Relaxed surfaces of Ba4Sb6O19 (I23)

Miller indices refer to the conventional cell with roughly a = 9.6 Å. A slab's termination, or an adsorbate's site, needn't be the most stable one. Unless it was free, the lattice is the bulk crystal's, which may come from another functional.

A (100) slab with Ba6Sb4O14 beyond the crystal's formula (Ba22O90Sb28), relaxed in r2SCAN:
140
Lattice="9.5576 0 0 0 19.1151 0 0 0 27.2349" pbc="T T F"
O 5.165 1.62 7.479
O 4.414 17.446 7.512
Sb 4.679 9.78 8.008
O 5.126 11.633 7.951
Ba 7.729 2.094 8.247
Ba 7.731 11.571 8.282
Ba 1.854 17.041 8.283
Sb 4.794 19.099 8.267
O 1.482 4.712 8.39
O 7.989 4.526 8.501
O 8.093 14.122 8.518
O 1.547 14.593 8.543
O 6.257 9.344 9.193
O 3.165 0.247 9.264
O 3.194 9.916 9.274
O 6.414 18.845 9.272
Ba 3.17 3.343 9.645
Sb 0.029 4.824 9.559
Ba 6.412 6.272 9.743
O 9.306 6.795 9.681
Ba 3.283 12.825 9.709
Sb 0.031 14.33 9.699
Ba 6.378 15.755 9.726
O 0.151 2.721 9.765
O 0.215 12.324 9.773
O 9.378 16.376 9.771
O 9.523 9.624 9.936
O 0.004 19.098 9.976
O 4.811 4.765 10.982
O 7.535 11.099 11.024
O 4.819 14.365 11.042
O 7.537 1.481 11.064
Sb 0.021 8.046 11.134
O 2.005 8.073 11.101
O 2.021 17.609 11.056
O 4.754 17.812 11.149
O 4.811 1.278 11.155
O 1.318 4.771 11.2
O 8.248 4.761 11.2
O 4.754 8.259 11.165
Sb 3.229 9.588 11.225
Sb 6.295 9.553 11.206
O 4.789 10.876 11.238
Sb 3.239 0.026 11.312
Sb 0.011 1.524 11.27
Sb 0.012 11.078 11.277
O 1.318 14.345 11.29
O 8.268 14.371 11.272
Sb 9.55 17.591 11.292
Sb 6.324 19.067 11.319
O 7.553 8.061 11.38
O 2.02 1.536 11.466
O 2.004 11.107 11.501
O 7.545 17.559 11.48
Ba 3.34 6.233 12.541
O 9.541 9.539 12.55
O -0.001 0.008 12.593
Ba 6.201 3.366 12.596
Sb 9.555 4.799 12.663
O 0.157 6.792 12.68
Ba 6.24 12.901 12.664
Ba 3.374 15.737 12.7
O 9.376 2.78 12.764
O 9.35 12.332 12.775
Sb 0.009 14.34 12.78
O 0.202 16.364 12.794
O 3.284 9.365 13.215
O 6.297 9.724 13.2
O 6.266 0.149 13.269
O 3.287 18.923 13.262
O 1.487 4.63 13.966
O 8.066 4.971 13.973
O 1.518 14.17 14.035
O 8.063 14.529 14.02
O 4.981 7.53 14.441
O 4.597 1.999 14.471
Ba 8.153 8.157 14.535
Sb 4.788 9.553 14.455
O 4.571 11.562 14.46
Ba 1.423 1.413 14.639
O 4.778 4.771 14.642
Ba 1.461 10.993 14.571
O 4.936 17.102 14.555
Sb 4.776 19.095 14.572
O 4.762 14.354 14.685
Ba 8.119 17.661 14.694
O 6.783 12.787 15.734
O 6.799 3.243 15.769
O 2.766 6.335 15.755
Sb 1.545 4.827 15.916
Sb 8.018 4.752 15.923
Sb 4.771 6.303 15.943
O 6.097 9.549 15.945
O 2.774 15.833 15.855
O 3.469 0.018 16.035
O 6.097 0.008 16.035
Sb 4.79 3.254 15.965
O 3.489 9.523 15.963
Sb 4.79 12.816 15.958
O 0.01 13.018 15.997
Sb 1.517 14.341 16.029
Sb 8.007 14.306 16.01
O 0.032 3.501 16.08
O 9.533 6.082 16.086
O 9.533 15.635 16.07
Sb 4.799 15.847 16.101
O 6.784 15.821 16.134
O 2.758 3.298 16.17
O 6.8 6.285 16.179
O 0.04 9.529 16.193
O 2.756 12.795 16.211
O 0.033 0.014 16.253
O 4.783 4.796 17.259
O 4.744 14.269 17.299
O 4.93 2.058 17.47
O 4.599 7.518 17.464
Ba 1.599 8.139 17.508
Sb 4.81 9.564 17.536
Ba 8.062 11.069 17.526
O 4.993 11.57 17.462
Ba 1.633 17.622 17.492
Ba 7.948 1.436 17.59
O 4.527 17.099 17.553
Sb 4.807 19.07 17.676
O 7.944 4.532 17.971
O 1.636 5.049 17.963
O 7.973 13.978 17.961
O 1.478 14.55 18.041
O 3.211 0.253 18.734
O 6.326 9.301 18.692
O 3.314 9.772 18.717
O 6.261 0.067 18.845
Ba 2.95 2.685 18.988
Sb 0.015 4.795 18.968
Ba 6.632 6.853 18.952
Ba 2.952 12.323 18.953
Sb 9.458 14.114 19.227
O 0.347 12.261 19.284
O 9.193 6.448 19.723
O 0.386 3.158 19.756

A (100) slab with Ba8Sb2O12 beyond the crystal's formula (Ba24O88Sb26, net moment 2 μB), relaxed in r2SCAN:
138
Lattice="9.5576 0 0 0 19.1151 0 0 0 27.2349" pbc="T T F"
O 4.483 7.613 7.91
O 5.081 11.519 7.909
Sb 4.779 9.566 8.04
Ba 1.946 7.402 8.332
Ba 7.624 11.705 8.317
Ba 7.734 1.732 8.483
O 1.427 4.916 8.509
O 8.128 14.195 8.496
Ba 1.806 17.388 8.469
O 7.948 4.42 8.572
O 1.608 14.698 8.558
O 6.359 9.364 9.225
O 3.2 9.769 9.225
O 3.026 0.262 9.293
O 6.528 18.834 9.294
Ba 3.299 12.84 9.65
Sb 9.476 4.729 9.69
Ba 6.261 6.285 9.656
O 9.34 6.785 9.733
O 0.224 12.337 9.726
Sb 0.08 14.386 9.672
O 0.179 2.699 9.808
Ba 3.096 3.22 9.817
Ba 6.455 15.884 9.807
O 9.366 16.408 9.801
O 9.555 9.562 9.926
O -0.001 19.109 10.044
O 4.71 4.775 10.95
O 1.998 8.05 11.024
O 7.563 11.094 11.016
O 4.842 14.341 10.987
O 7.579 1.51 11.13
O 1.97 17.575 11.119
Sb 3.248 0.035 11.182
O 4.813 1.312 11.181
Sb 9.523 8.038 11.232
O 4.765 8.268 11.187
Sb 3.25 9.583 11.229
Sb 6.312 9.557 11.227
O 4.794 10.877 11.174
Sb 0.034 11.087 11.228
O 4.739 17.771 11.167
Sb 6.301 19.054 11.183
O 1.261 4.748 11.267
O 8.224 4.796 11.298
O 1.335 14.33 11.286
O 8.29 14.356 11.256
Sb 0.023 1.517 11.371
O 7.532 8.04 11.422
O 2.024 11.098 11.415
Sb 9.53 17.586 11.367
O 1.993 1.545 11.61
O 7.562 17.544 11.604
O 0.003 9.567 12.543
Ba 6.22 3.355 12.596
Ba 3.299 6.193 12.613
Ba 6.221 12.913 12.635
Ba 3.364 15.773 12.619
O 0.184 6.812 12.743
O 9.382 12.313 12.749
O 9.552 19.105 12.673
O 9.338 2.785 12.837
Sb 9.538 4.794 12.796
Sb 0.017 14.32 12.769
O 0.207 16.318 12.844
O 6.263 0.142 13.192
O 3.276 9.416 13.209
O 6.298 9.782 13.2
O 3.273 18.891 13.182
O 1.484 4.637 14.042
O 1.519 14.112 14.035
O 8.055 14.478 14.026
O 8.052 5.003 14.053
O 4.559 1.994 14.398
O 4.986 7.576 14.391
Sb 4.759 19.1 14.439
Sb 4.795 9.573 14.466
O 4.603 11.581 14.486
O 4.962 17.082 14.492
Ba 1.441 1.424 14.639
O 4.773 4.789 14.562
Ba 8.143 8.121 14.616
Ba 1.442 10.981 14.6
Ba 8.078 17.701 14.622
O 4.782 14.327 14.692
O 6.771 3.234 15.625
O 2.783 6.35 15.631
O 6.803 12.796 15.82
O 2.754 15.854 15.813
Sb 4.802 3.262 15.864
Sb 4.751 6.308 15.868
O 6.114 9.564 15.949
O 3.445 19.098 15.937
O 6.04 0.031 15.968
O 3.511 9.538 15.979
Sb 4.812 12.807 16.007
Sb 1.533 14.337 16.008
Sb 8.029 14.311 16.006
O 9.544 15.626 16.048
Sb 4.744 15.856 16.003
O 2.8 3.269 16.105
O 0.034 3.467 16.054
Sb 8.027 4.744 16.053
Sb 1.522 4.84 16.051
O 9.518 6.123 16.068
O 6.749 6.319 16.115
O 0.015 13.017 16.061
O 0.063 9.553 16.248
O 2.784 12.8 16.219
O 6.777 15.844 16.211
O 9.489 0.004 16.285
O 4.778 4.784 17.191
O 4.776 14.332 17.309
Ba 7.874 1.559 17.418
O 4.958 2.08 17.427
O 4.587 7.486 17.434
Ba 1.676 8.01 17.428
Sb 4.697 0.05 17.545
O 5.002 11.557 17.509
O 4.561 17.109 17.502
Sb 4.859 9.508 17.563
Ba 8.078 11.054 17.585
Ba 1.482 17.609 17.579
O 7.805 4.517 17.942
O 1.749 5.06 17.941
O 7.979 14.125 18.01
O 1.58 14.53 18.01
O 3.169 0.359 18.663
O 6.387 9.196 18.677
O 3.349 9.699 18.739
O 6.205 18.978 18.726
Ba 2.955 3.047 18.752
Ba 6.584 6.506 18.766
Ba 2.845 12.189 18.918
Ba 6.724 16.492 18.903
Sb 0 14.328 19.195
O 0.302 12.375 19.326
O 9.262 16.281 19.325

A (100) slab with Ba8Sb2O10 beyond the crystal's formula (Ba24O86Sb26, net moment 0.5 μB), relaxed in r2SCAN:
136
Lattice="9.5576 0 0 0 19.1151 0 0 0 27.2349" pbc="T T F"
Sb 4.775 9.732 7.925
O 5.043 11.611 7.919
Ba 1.606 7.606 8.32
Ba 7.628 11.776 8.296
Ba 1.795 17.415 8.445
Ba 7.763 1.704 8.455
O 1.47 5.043 8.513
O 8.127 14.227 8.474
O 7.977 4.419 8.559
O 1.62 14.735 8.554
O 6.288 9.298 9.146
O 3.223 9.59 9.152
O 3.032 0.282 9.278
O 6.536 18.832 9.276
Sb 9.516 4.723 9.677
O 0.229 12.355 9.681
Ba 3.285 12.9 9.686
Sb 0.083 14.407 9.658
O 0.223 2.706 9.769
Ba 3.126 3.229 9.825
O 9.281 6.775 9.752
Ba 6.453 15.892 9.819
O 9.359 16.422 9.788
Ba 6.379 6.177 9.855
O 0.002 9.525 9.902
O 0.009 0 10.021
O 7.551 11.082 10.943
O 4.749 4.742 11.004
O 1.983 8.01 10.991
O 4.842 14.347 11.02
O 7.593 1.524 11.092
O 4.765 10.854 11.097
O 1.979 17.58 11.101
Sb 3.256 0.04 11.166
O 4.819 1.322 11.163
O 4.763 8.226 11.167
Sb 3.243 9.545 11.207
Sb 6.292 9.548 11.185
Sb 0.028 11.092 11.191
O 8.289 14.363 11.243
O 4.749 17.781 11.162
Sb 6.31 19.066 11.166
Sb 0.036 1.522 11.344
O 1.268 4.742 11.271
O 8.235 4.783 11.293
Sb 9.516 8.033 11.272
O 2.024 11.075 11.338
O 1.333 14.333 11.284
O 7.526 8.038 11.439
Sb 9.539 17.59 11.358
O 2.004 1.56 11.596
O 7.567 17.559 11.604
O 0.005 9.581 12.535
Ba 3.296 6.182 12.639
Ba 6.225 12.893 12.644
Ba 3.345 15.778 12.62
O 0.006 0.002 12.654
Ba 6.252 3.292 12.654
O 9.368 12.313 12.73
O 9.33 2.779 12.821
Sb 9.544 4.782 12.808
O 0.191 6.795 12.775
Sb 0.009 14.321 12.772
O 0.216 16.324 12.841
O 6.273 0.185 13.179
O 3.263 9.404 13.192
O 6.271 9.806 13.165
O 3.274 18.908 13.171
O 8.042 14.49 14.042
O 1.494 4.594 14.056
O 8.053 4.986 14.064
O 1.493 14.088 14.07
O 4.552 1.999 14.414
O 4.994 7.57 14.394
Sb 4.765 19.112 14.427
Sb 4.788 9.573 14.463
O 4.59 11.581 14.505
O 4.97 17.099 14.46
Ba 1.473 1.487 14.581
O 4.785 4.777 14.581
Ba 8.124 8.116 14.615
Ba 1.446 11.001 14.591
Ba 8.075 17.712 14.596
O 4.784 14.313 14.7
O 6.783 3.218 15.638
O 2.789 6.335 15.631
O 2.747 15.856 15.796
Sb 4.815 3.257 15.891
Sb 4.76 6.304 15.877
O 6.803 12.819 15.897
O 3.457 19.111 15.942
O 6.047 0.037 15.964
O 3.511 9.531 15.991
O 6.112 9.561 15.951
Sb 4.807 12.802 16.044
Sb 1.513 14.346 16.05
Sb 8.022 14.349 16.028
Sb 4.738 15.861 15.963
O 2.815 3.255 16.143
O 0.04 3.456 16.072
Sb 8.034 4.739 16.069
Sb 1.531 4.828 16.069
O 9.527 6.113 16.073
O 6.758 6.314 16.134
O 9.544 13.04 16.138
O 9.541 15.668 16.068
O 9.527 0.036 16.231
O 0.063 9.547 16.215
O 6.762 15.884 16.244
O 2.772 12.812 16.292
O 4.788 4.779 17.214
O 4.781 14.369 17.333
Ba 7.905 1.55 17.41
O 4.581 7.472 17.447
Ba 1.674 8.002 17.416
Ba 1.6 17.717 17.38
O 5.002 2.073 17.466
Ba 8.064 10.994 17.549
O 4.503 17.119 17.483
Sb 4.737 0.055 17.558
Sb 4.862 9.487 17.577
O 5.008 11.539 17.553
O 7.811 4.497 17.957
O 1.757 5.062 17.959
O 8.001 14.304 18.083
O 1.51 14.596 18.089
O 3.198 0.359 18.676
O 6.399 9.159 18.681
O 6.249 18.851 18.721
Ba 2.984 3.074 18.78
Ba 6.573 6.479 18.79
O 3.349 9.667 18.761
Ba 2.849 12.118 18.939
Ba 6.384 16.288 18.915
O 0.264 12.283 19.316
Sb 9.554 14.162 19.31

A (100) slab with Ba6Sb4O12 beyond the crystal's formula (Ba22O88Sb28), relaxed in r2SCAN:
138
Lattice="9.5576 0 0 0 19.1151 0 0 0 27.2349" pbc="T T F"
O 1.953 14.078 7.86
O 2.045 4.449 7.974
Sb 0.186 4.768 7.973
Sb 0.097 14.471 8.055
Ba 2.019 1.713 8.274
Ba 7.652 7.934 8.341
Ba 2.155 11.608 8.344
O 4.719 17.572 8.428
O 4.504 1.503 8.514
O 5.121 8.014 8.539
O 4.619 11.031 8.505
O 9.264 3.271 9.171
O 0.058 6.341 9.189
O 9.328 12.848 9.24
O 0.31 15.933 9.32
Sb 4.8 19.03 9.59
O 6.778 0.232 9.706
Ba 3.3 6.247 9.693
O 2.747 9.35 9.707
Sb 4.778 9.529 9.681
Ba 3.26 15.906 9.66
Ba 6.183 3.046 9.768
O 6.813 9.783 9.793
Ba 6.23 12.786 9.839
O 2.733 18.946 9.815
O 9.515 9.541 9.941
O 0.038 0.032 9.964
O 1.491 2.052 11.022
O 4.76 4.754 11.025
O 8.014 7.571 11.033
O 1.495 11.541 11.016
O 1.259 4.786 11.135
O 4.754 14.261 11.053
O 4.763 1.314 11.229
Sb 9.502 3.247 11.201
O 8.207 4.806 11.174
Sb 9.534 6.305 11.234
Sb 1.513 9.531 11.221
O 1.311 14.316 11.243
O 8.242 14.356 11.203
O 8.055 17.096 11.159
O 4.77 17.806 11.248
Sb 8.023 19.076 11.16
O 4.762 8.241 11.27
Sb 8.033 9.594 11.313
O 4.768 10.844 11.263
Sb 9.541 12.839 11.256
Sb 0.021 15.891 11.278
Sb 1.505 19.107 11.301
O 8.022 2.01 11.395
O 1.497 7.533 11.363
O 8.037 11.574 11.474
O 1.534 17.115 11.536
O 9.523 0.037 12.57
Ba 3.317 3.274 12.611
Ba 6.164 6.181 12.61
O 0.012 9.537 12.572
Ba 6.185 15.799 12.622
Sb 4.783 0.019 12.709
O 2.744 9.698 12.741
Ba 3.313 12.938 12.709
O 6.786 18.971 12.706
O 2.762 0.253 12.789
O 6.775 9.376 12.79
Sb 4.754 9.55 12.766
O 0.14 3.309 13.191
O 9.362 6.302 13.211
O 0.19 12.806 13.232
O 9.384 15.807 13.254
O 4.968 1.53 14.003
O 4.583 8.035 14.024
O 4.919 11.028 14.044
O 4.605 17.645 13.98
O 1.996 4.96 14.444
O 7.54 14.083 14.446
Ba 8.092 1.399 14.526
O 7.523 4.638 14.494
Sb 9.533 4.786 14.469
Sb 0.004 14.317 14.526
O 2.007 14.481 14.529
Ba 1.386 8.156 14.625
Ba 8.096 11.063 14.624
Ba 1.406 17.653 14.613
O 4.791 4.799 14.663
O 4.744 14.299 14.665
O 6.312 16.336 15.699
O 3.258 2.762 15.761
O 3.243 12.327 15.84
Sb 3.254 4.742 15.922
O 6.275 6.803 15.872
Sb 6.284 14.345 15.934
O 6.089 0.02 15.992
Sb 4.762 1.498 15.979
O 9.547 3.492 15.972
Sb 6.292 4.805 16.013
O 9.54 6.096 15.965
Sb 4.756 8.031 16.001
Sb 4.723 11.09 16.034
O 9.541 13.022 16.006
O 9.549 15.646 15.987
Sb 4.8 17.561 15.957
O 3.464 19.095 16.031
O 3.428 9.53 16.061
O 6.038 9.55 16.1
Sb 3.244 14.376 16.075
O 3.276 16.355 16.075
O 9.533 0.076 16.182
O 6.274 2.795 16.219
O 3.235 6.766 16.202
O 9.539 9.582 16.21
O 6.27 12.285 16.213
O 4.737 4.796 17.294
O 4.817 14.304 17.271
Ba 1.451 1.55 17.396
O 2.034 4.553 17.442
O 7.512 14.506 17.42
O 7.526 4.986 17.528
Ba 8.078 8.089 17.542
Ba 1.404 11.29 17.467
O 2 14.104 17.529
Sb 0 4.808 17.554
Sb 0.021 14.421 17.645
Ba 8.039 17.545 17.575
O 5.089 17.518 17.915
O 4.549 1.489 17.995
O 4.837 7.995 18.045
O 4.486 11.065 18.064
O 9.398 3.305 18.73
O 0.343 6.323 18.696
O 9.283 12.833 18.721
O 9.498 15.88 18.807
Ba 6.934 2.728 18.891
Ba 2.873 6.402 18.894
Ba 6.798 12.624 18.961
Sb 4.876 18.981 19.18
Sb 4.965 9.569 19.262
O 6.823 9.887 19.261
O 6.732 0.258 19.375

A (100) slab with Ba8Sb4O14 beyond the crystal's formula (Ba24O90Sb28), relaxed in r2SCAN:
142
Lattice="9.5576 0 0 0 19.1151 0 0 0 27.2349" pbc="T T F"
O 5.027 1.982 7.9
Sb 4.766 0.114 7.993
Sb 4.778 9.579 7.959
O 4.411 7.546 8.172
O 5.155 11.625 8.189
Ba 7.597 2.197 8.299
Ba 1.98 7.508 8.26
Ba 7.583 11.637 8.278
Ba 1.621 17.173 8.339
O 8.027 4.597 8.5
O 1.482 4.965 8.491
O 8.13 14.185 8.498
O 1.573 14.696 8.55
O 3.208 0.038 9.204
O 6.36 9.328 9.234
O 3.202 9.82 9.242
O 6.299 18.843 9.195
Ba 6.221 6.391 9.599
Ba 3.361 12.754 9.64
O 0.156 2.746 9.726
Ba 3.236 3.336 9.651
Sb 9.541 4.812 9.662
O 9.374 6.817 9.744
O 0.232 12.317 9.731
Sb 0.064 14.32 9.69
Ba 6.428 15.713 9.845
O 9.338 16.376 9.804
O 0.011 9.563 9.949
O 0.004 19.081 9.954
O 7.539 1.492 10.999
O 4.753 4.756 11.016
O 7.573 11.084 11.041
O 4.772 1.282 11.118
O 2.001 8.04 11.05
O 4.842 14.331 11.072
O 1.992 17.584 11.057
Sb 0.015 1.524 11.232
Sb 9.538 8.044 11.25
O 4.772 8.257 11.237
Sb 6.313 9.549 11.21
Sb 3.256 9.578 11.216
O 4.796 10.867 11.242
Sb 0.034 11.079 11.241
O 4.756 17.785 11.189
Sb 6.289 19.086 11.228
O 1.303 4.756 11.253
O 8.251 4.769 11.256
O 8.272 14.342 11.264
O 1.31 14.35 11.291
Sb 9.529 17.596 11.318
Sb 3.241 19.108 11.25
O 2.016 1.509 11.359
O 7.551 8.038 11.449
O 2.018 11.09 11.463
O 7.532 17.597 11.461
O 9.556 0.024 12.578
Ba 6.189 3.379 12.584
Ba 3.329 6.211 12.576
O 0.006 9.56 12.572
Ba 3.36 15.695 12.647
O 9.385 2.752 12.747
Sb 9.555 4.775 12.74
Ba 6.249 12.854 12.682
O 0.18 6.779 12.758
O 9.372 12.323 12.752
Sb 0 14.329 12.784
O 0.165 16.359 12.804
O 6.256 0.203 13.198
O 3.263 9.382 13.216
O 6.299 9.748 13.212
O 3.267 18.971 13.219
O 1.477 4.576 14.037
O 8.046 4.923 14.016
O 1.52 14.146 14.023
O 8.042 14.512 14.019
O 4.944 7.535 14.43
Sb 4.776 0.004 14.495
O 4.606 2.027 14.488
Sb 4.779 9.565 14.451
O 4.593 11.571 14.483
O 4.959 17.115 14.476
Ba 8.139 8.199 14.587
Ba 1.471 11.04 14.553
Ba 1.41 1.4 14.651
O 4.778 4.755 14.657
O 4.785 14.334 14.663
Ba 8.108 17.683 14.659
O 2.753 6.297 15.773
O 6.797 12.804 15.772
O 2.772 15.856 15.786
O 6.794 3.269 15.876
Sb 4.75 6.298 15.917
O 6.089 9.544 15.944
O 3.472 0.01 15.979
O 6.082 0.023 15.982
Sb 4.794 3.255 16.002
Sb 1.51 4.808 16.007
Sb 8.02 4.786 15.985
O 9.534 6.109 16.046
O 3.493 9.552 15.971
Sb 4.812 12.815 15.994
O 0.017 13.027 15.992
Sb 1.534 14.345 16.025
Sb 8.035 14.316 16.019
O 9.55 15.637 15.998
Sb 4.76 15.85 15.985
O 9.551 3.497 16.117
O 9.532 0.023 16.219
O 2.76 3.287 16.236
O 6.77 6.31 16.178
O 0.063 9.563 16.163
O 2.794 12.81 16.194
O 6.779 15.853 16.185
O 4.783 4.813 17.281
O 4.79 14.331 17.286
O 4.559 7.518 17.431
Ba 1.649 8.181 17.39
O 4.935 2.033 17.509
Sb 4.843 9.574 17.545
O 5.01 11.577 17.504
O 4.595 17.077 17.491
Ba 8.015 1.443 17.584
Ba 8.14 11.14 17.595
Ba 1.442 17.503 17.636
Sb 4.762 19.082 17.572
O 7.986 4.741 18.031
O 1.52 5.051 18.04
O 7.981 14.073 17.993
O 1.581 14.566 18.001
O 3.248 0.182 18.735
O 6.352 9.198 18.685
O 3.351 9.709 18.737
O 6.261 18.929 18.744
Ba 2.818 2.582 18.936
Ba 6.4 6.721 18.896
O 0.377 12.269 19.046
Ba 2.804 12.257 18.957
Ba 6.759 16.386 18.974
O 9.19 16.347 19.063
Sb 9.545 4.664 19.241
O 0.248 2.797 19.335
Sb -0.001 14.315 19.276

A (100) slab with Ba4Sb2O8 beyond the crystal's formula (Ba12O46Sb14, net moment 2 μB), relaxed in r2SCAN:
72
Lattice="9.5576 0 0 0 9.5576 0 0 0 27.2349" pbc="T T F"
O 1.947 4.472 7.941
O 7.61 5.085 7.941
Sb 0 4.779 8.062
Ba 2.09 1.924 8.294
Ba 7.467 7.633 8.294
O 4.575 1.509 8.506
O 4.982 8.049 8.506
O 9.343 3.198 9.248
O 0.214 6.359 9.248
Ba 6.309 3.265 9.63
Ba 3.249 6.292 9.63
Sb 4.779 0 9.671
O 6.812 0.186 9.747
O 2.745 9.371 9.747
O 0 0 9.959
O 1.516 2.003 11.049
O 4.779 4.779 10.976
O 8.042 7.555 11.049
O 1.304 4.764 11.203
O 8.254 4.794 11.203
Sb 8.036 0.023 11.261
O 4.785 1.304 11.256
Sb 9.539 3.247 11.251
Sb 0.019 6.31 11.251
O 4.773 8.253 11.256
Sb 1.521 9.535 11.261
O 8.027 2.017 11.441
O 1.531 7.541 11.441
O 0 0 12.579
Ba 3.374 3.353 12.6
Ba 6.183 6.204 12.6
Sb 4.779 0 12.748
O 2.765 0.177 12.765
O 6.793 9.38 12.765
O 0.174 3.27 13.227
O 9.383 6.288 13.227
O 4.953 1.509 14.008
O 4.605 8.048 14.008
O 7.543 4.602 14.469
Sb 0 4.779 14.487
O 2.014 4.956 14.469
Ba 8.153 1.425 14.635
Ba 1.404 8.132 14.635
O 4.779 4.779 14.656
O 3.248 2.762 15.794
O 6.309 6.795 15.794
O 6.083 0.015 16.032
Sb 4.76 1.531 15.984
O 0.006 3.474 15.978
Sb 3.257 4.756 15.974
Sb 6.3 4.801 15.974
O 9.552 6.083 15.978
Sb 4.797 8.026 15.984
O 3.475 9.542 16.032
O 6.295 2.776 16.186
O 3.263 6.782 16.186
O 0 0 16.259
O 4.779 4.779 17.276
O 2.034 4.592 17.488
O 7.524 4.965 17.488
Ba 1.53 1.513 17.605
Sb 0 4.779 17.564
Ba 8.028 8.044 17.605
O 4.565 1.581 17.987
O 4.993 7.977 17.987
O 9.354 3.27 18.729
O 0.204 6.288 18.729
Ba 6.869 2.855 18.941
Ba 2.689 6.703 18.941
Sb 4.779 0 19.173
O 6.726 0.306 19.294
O 2.831 9.251 19.294

A (100) slab with Ba6Sb4O16 beyond the crystal's formula (Ba22O92Sb28), relaxed in r2SCAN:
142
Lattice="9.5576 0 0 0 19.1151 0 0 0 27.2349" pbc="T T F"
O 5.182 1.53 7.403
O 5.193 11.136 7.436
O 4.821 7.769 7.538
O 4.446 17.352 7.601
Ba 7.722 2.096 8.221
Sb 4.774 9.481 8.191
Ba 7.784 11.469 8.226
Ba 1.851 17.028 8.285
Sb 4.807 19.052 8.266
O 1.409 4.697 8.381
O 7.939 4.514 8.523
O 8.038 14.063 8.51
O 1.502 14.56 8.503
O 3.172 0.234 9.245
O 6.39 9.412 9.295
O 3.229 9.903 9.26
O 6.428 18.843 9.278
Ba 3.136 3.372 9.596
Sb 9.537 4.822 9.573
Ba 6.316 6.333 9.553
O 9.287 6.802 9.686
Ba 3.205 12.825 9.699
Sb 9.546 14.312 9.666
Ba 6.353 15.778 9.691
O 0.124 2.716 9.772
O 0.209 12.305 9.762
O 9.357 16.358 9.753
O 9.503 9.618 9.947
O 9.55 19.091 9.972
O 4.776 4.786 10.936
O 4.771 14.348 10.975
O 2.014 17.605 11.042
O 4.81 1.275 11.145
O 7.534 1.479 11.076
Sb 0.01 8.031 11.146
O 2.006 8.087 11.106
O 7.543 11.115 11.081
O 4.75 17.809 11.139
O 1.307 4.774 11.198
O 8.24 4.762 11.217
O 4.769 8.282 11.156
O 4.802 10.878 11.238
O 1.303 14.334 11.243
Sb 3.235 0.031 11.298
Sb 0.005 1.521 11.274
Sb 3.237 9.586 11.251
Sb 6.329 9.557 11.288
Sb 0.009 11.072 11.283
O 8.247 14.352 11.256
Sb 9.537 17.586 11.278
Sb 6.323 19.067 11.321
O 2.016 1.534 11.44
O 7.551 8.045 11.435
O 2.015 11.106 11.465
O 7.537 17.547 11.473
Ba 6.181 3.411 12.543
Ba 3.343 6.212 12.516
O 9.555 9.541 12.56
Ba 6.207 12.934 12.635
O 9.557 19.11 12.589
Sb 9.555 4.789 12.67
O 0.169 6.791 12.694
Sb 0.005 14.336 12.743
Ba 3.369 15.77 12.685
O 9.387 2.77 12.776
O 9.379 12.333 12.773
O 0.2 16.349 12.774
O 3.292 9.381 13.231
O 3.289 18.92 13.247
O 6.269 0.139 13.268
O 6.308 9.73 13.257
O 1.49 4.64 13.967
O 8.068 4.974 13.987
O 1.529 14.164 13.978
O 8.071 14.513 14.003
O 4.608 2.008 14.458
O 4.979 7.545 14.461
Ba 8.148 8.123 14.55
Sb 4.784 9.558 14.492
O 4.601 11.561 14.462
O 4.948 17.103 14.541
O 4.778 4.784 14.646
Ba 1.429 10.96 14.6
Sb 4.776 19.104 14.565
Ba 1.403 1.367 14.692
O 4.776 14.353 14.674
Ba 8.122 17.682 14.718
O 6.794 3.245 15.795
O 2.758 6.347 15.762
O 6.794 12.788 15.77
O 2.772 15.849 15.8
Sb 8.014 4.747 15.937
Sb 1.544 4.826 15.914
Sb 1.55 14.337 15.947
O 3.461 0.016 16.018
O 6.086 0.005 16.037
Sb 4.784 3.257 15.961
Sb 4.758 6.308 15.957
O 3.468 9.542 15.979
O 6.082 9.56 15.992
Sb 4.787 12.822 15.952
O 0.023 13.016 15.997
Sb 8.016 14.308 15.984
O 0.031 3.504 16.09
O 9.529 6.084 16.096
O 9.547 15.612 16.079
O 6.785 15.807 16.129
Sb 4.789 15.862 16.089
O 2.755 3.3 16.159
O 6.793 6.289 16.193
O 2.764 12.779 16.154
O 9.55 9.546 16.26
O 9.555 19.108 16.298
O 4.771 4.803 17.263
O 4.724 14.276 17.288
O 4.903 2.063 17.463
O 4.578 7.536 17.482
Ba 1.574 8.116 17.544
Ba 7.983 11.069 17.536
O 4.988 11.589 17.473
O 4.508 17.092 17.549
Ba 7.914 1.407 17.639
Sb 4.767 9.582 17.569
Ba 1.537 17.561 17.682
Sb 4.758 19.072 17.662
O 1.611 14.482 17.94
O 7.951 4.545 17.99
O 1.649 5.051 17.957
O 8.008 13.991 17.975
O 3.16 0.264 18.712
O 6.28 9.334 18.732
O 3.259 9.831 18.725
O 6.188 0.082 18.854
Ba 6.63 6.866 18.949
Ba 2.943 2.682 19.014
Sb 0.028 4.842 18.969
Ba 3.005 12.425 19.009
Sb 9.553 14.413 19.044
O 9.225 6.542 19.634
O 0.042 16.125 19.697
O 0.403 3.249 19.832
O 0.414 12.757 19.799
